Relaxed structures from a DFT study of the reaction Ge2H6(g) → Ge2H5* + H* (dissociative adsorption) at two neighbouring top atoms (bare Si and bare Si) on otherwise H-covered Si(111)

They can include metastable forms and reference structures, such as a clean host or a free molecule. Learned potentials proposed many of the starting structures, and made any amorphous part.

A slab (Ge2H22Si72), relaxed in r2SCAN+rVV10 with the first 27 atoms held:
96
Lattice="11.5311 0 0 -5.7655 9.9862 0 0 0 30" pbc="T T F"
H 0 0 6
H 3.844 0 6
H 7.687 0 6
H -1.922 3.329 6
H 1.922 3.329 6
H 5.765 3.329 6
H -3.844 6.657 6
H 0 6.657 6
H 3.844 6.657 6
Si 0 0 7.49
Si 3.844 0 7.49
Si 7.687 0 7.49
Si -1.922 3.329 7.49
Si 1.922 3.329 7.49
Si 5.765 3.329 7.49
Si -3.844 6.657 7.49
Si 0 6.657 7.49
Si 3.844 6.657 7.49
Si 0 2.219 8.275
Si 3.844 2.219 8.275
Si 7.687 2.219 8.275
Si -1.922 5.548 8.275
Si 1.922 5.548 8.275
Si 5.766 5.548 8.275
Si -3.844 8.877 8.275
Si 0 8.877 8.275
Si 3.844 8.877 8.275
Si 0.001 2.22 10.625
Si 3.844 2.22 10.625
Si 7.687 2.219 10.624
Si -1.923 5.549 10.623
Si 1.922 5.549 10.624
Si 5.766 5.548 10.624
Si -3.843 8.873 10.623
Si 0.001 8.875 10.625
Si 3.843 8.874 10.625
Si 1.923 1.106 11.405
Si 5.766 1.109 11.41
Si 9.61 1.108 11.408
Si -0.001 4.44 11.407
Si 3.845 4.44 11.41
Si 7.689 4.437 11.41
Si -1.921 7.766 11.412
Si 1.923 7.766 11.415
Si 5.766 7.766 11.413
Si 1.928 1.11 13.757
Si 5.768 1.11 13.763
Si 9.605 1.106 13.762
Si 7.679 4.442 13.764
Si 0.004 4.453 13.758
Si 3.848 4.451 13.763
Si 5.757 7.75 13.769
Si -1.913 7.76 13.764
Si 1.925 7.756 13.767
Si -1.918 3.331 14.53
Si 1.922 3.332 14.528
Si -5.761 9.981 14.525
Si -1.919 9.98 14.539
Si 1.921 9.977 14.548
Si 5.762 3.328 14.554
Si -3.839 6.661 14.552
Si 0.006 6.66 14.577
Si 3.838 6.656 14.593
Si 5.763 3.338 16.91
Si 9.583 3.357 16.897
Si 1.984 3.481 16.885
Si 0.105 6.606 16.929
Si 7.684 6.641 16.905
Si 5.765 9.928 16.892
Si -1.904 9.984 16.887
Si 1.92 9.972 16.899
Si 3.751 6.594 16.953
Si 0.062 2.238 17.333
Si 3.827 2.22 17.639
Si 7.681 2.203 17.656
Si -1.883 5.582 17.653
Si 5.741 5.56 17.671
Si 0.004 8.844 17.654
Si 3.827 8.84 17.665
Si -3.816 8.867 17.653
Si 1.913 5.544 18.023
H 0.348 2.359 19.043
H 3.808 2.219 19.138
H 7.69 2.213 19.153
H -1.914 5.541 19.152
H 5.772 5.534 19.169
H -3.835 8.886 19.151
H 0.001 8.885 19.151
H 3.843 8.895 19.163
H -1.603 3.095 20.372
Ge -0.179 2.594 20.56
H -0.185 1.152 21.062
H 2.75 3.853 21.175
H 0.883 5.522 21.425
Ge 1.341 4.099 21.671
H 1.239 3.749 23.159

A slab (Ge2H22Si72), relaxed in r2SCAN+rVV10 with the first 27 atoms held:
96
Lattice="11.5311 0 0 -5.7655 9.9862 0 0 0 30" pbc="T T F"
H 0 0 6
H 3.844 0 6
H 7.687 0 6
H -1.922 3.329 6
H 1.922 3.329 6
H 5.765 3.329 6
H -3.844 6.657 6
H 0 6.657 6
H 3.844 6.657 6
Si 0 0 7.49
Si 3.844 0 7.49
Si 7.687 0 7.49
Si -1.922 3.329 7.49
Si 1.922 3.329 7.49
Si 5.765 3.329 7.49
Si -3.844 6.657 7.49
Si 0 6.657 7.49
Si 3.844 6.657 7.49
Si 0 2.219 8.275
Si 3.844 2.219 8.275
Si 7.687 2.219 8.275
Si -1.922 5.548 8.275
Si 1.922 5.548 8.275
Si 5.766 5.548 8.275
Si -3.844 8.877 8.275
Si 0 8.877 8.275
Si 3.844 8.877 8.275
Si 0.001 2.22 10.625
Si 3.845 2.22 10.624
Si 7.686 2.219 10.623
Si -1.921 5.549 10.624
Si 1.923 5.549 10.624
Si 5.763 5.547 10.624
Si -3.842 8.874 10.625
Si 0.002 8.875 10.625
Si 3.843 8.874 10.624
Si 1.924 1.108 11.407
Si 5.767 1.109 11.41
Si 9.609 1.108 11.404
Si 0.002 4.44 11.408
Si 3.843 4.437 11.415
Si 7.688 4.439 11.406
Si -1.919 7.766 11.413
Si 1.923 7.766 11.416
Si 5.766 7.766 11.41
Si 1.931 1.114 13.76
Si 5.768 1.11 13.763
Si 9.603 1.105 13.757
Si 3.843 4.446 13.77
Si 7.676 4.445 13.759
Si 0.009 4.453 13.761
Si 5.755 7.746 13.765
Si -1.909 7.759 13.766
Si 1.925 7.755 13.769
Si -1.919 3.333 14.513
Si -3.839 6.663 14.547
Si -5.761 9.98 14.512
Si -1.918 9.98 14.541
Si 1.92 9.978 14.548
Si 1.918 3.329 14.555
Si 5.763 3.328 14.556
Si 0.007 6.659 14.585
Si 3.838 6.653 14.592
Si 5.769 3.34 16.912
Si 9.579 3.363 16.875
Si 1.983 3.484 16.924
Si 0.112 6.602 16.94
Si 3.749 6.589 16.95
Si 7.686 6.646 16.898
Si 5.765 9.93 16.874
Si -1.9 9.985 16.889
Si 1.92 9.974 16.901
Si 0.05 2.24 17.318
Si 3.837 2.219 17.647
Si -1.884 5.583 17.647
Si 3.831 8.837 17.649
Si -3.818 8.872 17.645
Si 7.69 2.207 17.654
Si 5.745 5.566 17.666
Si 0.006 8.842 17.657
Si 1.921 5.555 18.056
H -0.028 2.182 19.059
H 3.845 2.211 19.145
H -1.933 5.531 19.143
H -3.85 8.893 19.144
H 3.858 8.891 19.145
H 7.727 2.228 19.152
H 5.785 5.547 19.163
H 0.003 8.888 19.154
Ge 0.162 2.538 20.622
H 1.671 2.588 20.785
H -0.472 3.911 20.761
H 9.1 0.714 21.259
H 5.474 9.401 21.326
Ge 10.552 0.716 21.701
H 10.642 0.938 23.207
